Relaxed structures: Fd-3m Ca2Ta2O7(110) on P2/c InTaO4(110)

1 cell of Ca2Ta2O7(110) on 2 of InTaO4(110), with [1-10] along [1-10]; the film is strained by +2.5% and −1.0% in the plane and −0.2% along its normal. The learned potential PET-MAD placed the film on the substrate, for up to three pairs of terminations. DFT then relaxed up to 6 Å on each side of the interface, with the rest of the substrate held and the rest of the film rigid, and the same atoms of each slab alone.

The interface (20 Ca, 20 In, 150 O and 40 Ta atoms), relaxed in r2SCAN+rVV10:
230
Lattice="-0.1122 7.5374 0 -10.3241 0 0 0 0 51.2" pbc="T T F"
O -8.974 1.103 6.512
O -3.812 1.103 6.512
O -8.515 4.595 6.57
O -3.353 4.595 6.57
Ta -8.996 2.865 7.234
Ta -3.834 2.865 7.234
In -8.726 6.629 7.151
In -3.564 6.629 7.151
O -5.554 3.23 7.654
O -0.392 3.23 7.654
O -6.874 7.229 7.783
O -1.712 7.229 7.783
O -8.117 2.599 8.86
O -2.955 2.599 8.86
O -9.749 6.267 8.959
O -4.587 6.267 8.959
Ta -6.271 7.185 9.518
Ta -1.109 7.185 9.518
In -6.273 3.436 9.582
In -1.111 3.436 9.582
O -5.437 1.384 9.764
O -0.275 1.384 9.764
O -7.209 5.309 9.79
O -2.047 5.309 9.79
O -7.823 0.034 10.563
O -2.661 0.034 10.563
O -9.64 3.963 10.631
O -4.478 3.963 10.631
In -8.837 1.865 10.843
In -3.675 1.865 10.843
Ta -8.861 5.675 10.824
Ta -3.699 5.675 10.824
O -5.333 6.632 11.362
O -0.171 6.632 11.362
O -7.071 2.865 11.527
O -1.909 2.865 11.527
O -8.115 5.548 12.555
O -2.953 5.548 12.555
O -9.806 1.784 12.713
O -4.644 1.784 12.713
Ta -6.284 2.767 13.245
Ta -1.122 2.767 13.245
In -6.34 6.556 13.228
In -1.178 6.556 13.228
O -5.534 4.492 13.437
O -0.372 4.492 13.437
O -7.225 0.878 13.47
O -2.063 0.878 13.47
O -7.925 3.117 14.307
O -2.763 3.117 14.307
O -9.728 7.04 14.34
O -4.566 7.04 14.34
Ta -8.865 1.229 14.532
Ta -3.703 1.229 14.532
In -8.921 4.977 14.549
In -3.759 4.977 14.549
O -5.344 2.212 15.064
O -0.181 2.212 15.064
O -7.147 5.985 15.222
O -1.985 5.985 15.222
O -8.115 1.113 16.264
O -2.953 1.113 16.264
O -9.918 4.886 16.422
O -4.756 4.886 16.422
In -6.34 2.121 16.938
In -1.178 2.121 16.938
Ta -6.397 5.87 16.955
Ta -1.234 5.87 16.955
O -5.534 0.058 17.147
O -0.372 0.058 17.147
O -7.337 3.981 17.179
O -2.175 3.981 17.179
O -9.728 2.606 18.049
O -4.566 2.606 18.049
O -8.037 6.22 18.016
O -2.875 6.22 18.016
Ta -8.977 4.332 18.241
Ta -3.816 4.332 18.241
In -8.921 0.543 18.258
In -3.759 0.543 18.258
O -5.456 5.315 18.774
O -0.294 5.315 18.774
O -7.147 1.551 18.931
O -1.985 1.551 18.931
O -3.009 4.223 19.947
O -8.244 4.226 19.98
O -9.922 0.444 20.142
O -4.774 0.419 20.121
In -6.463 5.214 20.645
Ta -6.403 1.423 20.662
Ta -1.218 1.433 20.652
In -1.233 5.244 20.652
O -5.622 3.135 20.819
O -0.47 3.154 20.898
O -7.458 7.074 20.918
O -2.277 7.064 20.904
O -2.873 1.735 21.701
O -8.034 1.807 21.715
O -9.824 5.707 21.827
O -4.696 5.659 21.776
In -3.8 3.61 21.852
Ta -3.944 7.393 21.944
In -8.999 3.659 22.033
Ta -9.077 7.448 22.011
O -5.476 0.847 22.483
O -0.316 0.889 22.511
O -7.164 4.589 22.64
O -2.109 4.711 22.611
O -3.355 7.264 23.711
O -8.428 7.485 23.724
O -4.597 3.431 23.769
O -9.96 3.682 23.917
In -1.422 0.634 24.246
In -6.503 0.698 24.32
Ta -6.223 4.302 24.272
Ta -1.239 4.466 24.251
O -2.265 2.636 24.379
O -0.883 6.237 24.721
O -7.131 2.785 24.785
O -6.164 6.146 24.887
O -4.908 1.239 25.645
Ta -3.743 2.709 25.712
O -4.929 4.164 26.036
Ca -3.995 6.497 26.005
O -2.15 4.346 26.132
O -2.2 0.971 26.242
O -3.725 2.627 27.722
O -0.681 2.713 27.843
Ca -6.387 4.757 27.832
O -7.959 6.571 27.764
Ca -6.265 0.846 27.865
Ta -1.368 4.584 27.936
O -1.893 6.457 27.866
O -4.972 6.586 27.917
Ta -1.363 0.892 27.985
O -7.213 2.767 28.117
O -10.1 5.045 28.823
O -10.086 0.379 28.878
Ta -8.835 6.52 29.349
O -2.438 4.285 29.404
O -2.425 1.142 29.47
Ca -8.888 2.726 29.464
Ta -3.835 2.739 29.631
Ca -3.793 6.466 29.747
O -7.615 0.453 30.035
O -5.043 1.324 29.985
O -5.052 4.171 29.97
O -7.666 5.069 30.027
Ta -6.332 0.793 31.437
O -10.198 2.737 31.388
O -3.061 2.753 31.42
Ta -6.427 4.568 31.431
O -9.642 6.493 31.39
O -5.697 6.509 31.414
Ca -1.06 0.796 31.529
O -7.003 2.726 31.457
Ca -1.135 4.634 31.535
O -2.442 6.475 31.526
O -7.604 0.414 32.831
O -5.032 1.284 32.827
O -5.075 4.171 32.825
O -7.676 5.067 32.823
Ca -8.928 2.735 33.246
Ta -3.767 2.735 33.245
Ta -8.985 6.503 33.246
Ca -3.82 6.5 33.245
O -10.18 0.405 33.665
O -2.456 1.298 33.664
O -2.499 4.184 33.661
O -10.253 5.057 33.663
Ca -6.316 0.85 35.083
Ta -1.157 0.852 35.082
O -7.621 2.725 35.083
O -4.469 2.729 35.083
O -0.498 2.74 35.081
Ca -6.376 4.619 35.082
Ta -1.214 4.619 35.084
O -8.282 6.503 35.083
O -5.129 6.51 35.083
O -1.926 6.498 35.084
O -10.181 0.403 36.501
O -2.458 1.298 36.498
O -2.498 4.183 36.506
O -10.25 5.053 36.502
Ca -8.926 2.731 36.92
Ta -3.766 2.735 36.921
Ta -8.986 6.504 36.92
Ca -3.822 6.504 36.921
O -7.606 0.416 37.336
O -5.035 1.288 37.338
O -5.074 4.174 37.34
O -7.675 5.067 37.339
Ta -6.319 0.85 38.758
Ca -1.158 0.85 38.757
O -10.235 2.742 38.758
O -7.032 2.73 38.759
O -3.064 2.735 38.758
Ta -6.375 4.62 38.757
Ca -1.21 4.619 38.758
O -9.687 6.498 38.758
O -5.716 6.509 38.755
O -2.515 6.494 38.758
O -7.635 5.049 40.149
O -7.563 0.424 40.159
O -4.984 1.255 40.175
O -5.016 4.216 40.174
Ta -3.869 2.748 40.503
Ca -3.927 6.516 40.469
Ca -8.854 2.747 40.679
Ta -8.844 6.496 40.814
O -2.455 1.234 40.934
O -2.494 4.229 40.969
O -10.066 0.377 41.239
O -10.124 5.048 41.256
O -7.301 2.747 42.222
Ta -1.259 0.943 42.319
O -0.495 2.726 42.339
O -4.335 2.703 42.383
Ta -1.315 4.553 42.361
O -7.976 6.505 42.427
O -4.966 6.543 42.419
Ca -6.321 0.837 42.53
Ca -6.364 4.672 42.58
O -1.696 6.481 42.659
O -2.243 1.278 43.9
O -2.196 4.071 43.962
Ca -3.76 6.636 44.146
Ta -3.832 2.752 44.185
O -4.798 4.255 44.618
O -4.768 1.252 44.702

The strained slab of Fd-3m Ca2Ta2O7(110) alone (20 Ca, 70 O and 20 Ta atoms), relaxed in r2SCAN+rVV10:
110
Lattice="-0.1122 7.5374 0 -10.3241 0 0 0 0 33.6" pbc="T T F"
O -4.755 1.243 7.198
O -4.781 4.244 7.274
Ta -3.812 2.743 7.703
Ca -3.732 6.627 7.731
O -2.183 4.052 7.911
O -2.234 1.274 7.982
O -1.67 6.473 9.197
Ca -6.249 0.852 9.348
Ca -6.287 4.635 9.316
O -7.926 6.495 9.388
O -4.32 2.701 9.502
O -0.479 2.715 9.546
Ta -1.295 4.541 9.505
O -4.907 6.538 9.472
Ta -1.245 0.927 9.555
O -7.278 2.736 9.628
O -10.034 0.361 10.62
O -10.091 5.04 10.594
O -2.434 1.212 10.934
O -2.473 4.239 10.888
Ta -8.8 6.486 10.98
Ca -8.846 2.745 11.126
Ta -3.84 2.745 11.394
Ca -3.887 6.517 11.438
O -7.547 0.413 11.682
O -4.975 1.273 11.723
O -5.009 4.194 11.717
O -7.621 5.036 11.69
Ca -0.985 0.767 13.143
Ta -6.369 0.863 13.119
O -10.172 2.729 13.063
O -6.988 2.727 13.124
O -2.989 2.753 13.11
Ta -6.407 4.648 13.124
Ca -1.069 4.654 13.146
O -9.607 6.481 13.081
O -5.691 6.506 13.12
O -2.446 6.478 13.134
O -7.594 0.406 14.52
O -5.023 1.276 14.515
O -5.066 4.163 14.514
O -7.667 5.059 14.512
Ca -8.919 2.727 14.935
Ta -3.758 2.727 14.933
Ta -8.976 6.495 14.934
Ca -3.811 6.492 14.934
O -10.171 0.397 15.353
O -2.447 1.29 15.353
O -2.49 4.176 15.35
O -10.244 5.049 15.351
Ca -6.307 0.842 16.771
Ta -1.148 0.843 16.77
O -7.612 2.717 16.772
O -4.46 2.721 16.771
O -0.489 2.732 16.769
Ca -6.367 4.611 16.771
Ta -1.204 4.611 16.772
O -8.273 6.495 16.771
O -5.12 6.502 16.772
O -1.917 6.49 16.773
O -10.172 0.395 18.189
O -2.449 1.29 18.187
O -2.488 4.175 18.195
O -10.241 5.045 18.191
Ca -8.917 2.723 18.609
Ta -3.757 2.727 18.609
Ta -8.976 6.496 18.608
Ca -3.813 6.496 18.61
O -7.596 0.408 19.025
O -5.026 1.28 19.026
O -5.065 4.166 19.028
O -7.665 5.059 19.028
Ta -6.31 0.842 20.447
Ca -1.149 0.842 20.446
O -10.226 2.734 20.447
O -7.022 2.722 20.448
O -3.055 2.727 20.446
Ta -6.366 4.612 20.445
Ca -1.201 4.611 20.446
O -9.678 6.49 20.446
O -5.707 6.501 20.444
O -2.506 6.486 20.447
O -7.554 0.416 21.848
O -7.626 5.041 21.837
O -4.974 1.247 21.863
O -5.007 4.208 21.862
Ta -3.86 2.74 22.192
Ca -3.918 6.508 22.158
Ca -8.845 2.739 22.368
Ta -8.834 6.488 22.502
O -2.446 1.226 22.623
O -2.485 4.221 22.658
O -10.057 0.368 22.927
O -10.115 5.04 22.945
O -7.292 2.739 23.91
Ta -1.25 0.935 24.008
O -0.486 2.718 24.028
Ta -1.306 4.545 24.049
O -4.326 2.695 24.072
O -7.967 6.497 24.115
O -4.957 6.535 24.107
Ca -6.312 0.829 24.218
Ca -6.355 4.664 24.269
O -1.687 6.473 24.348
O -2.233 1.27 25.589
O -2.187 4.063 25.651
Ca -3.751 6.628 25.835
Ta -3.823 2.744 25.874
O -4.789 4.247 26.306
O -4.759 1.244 26.391
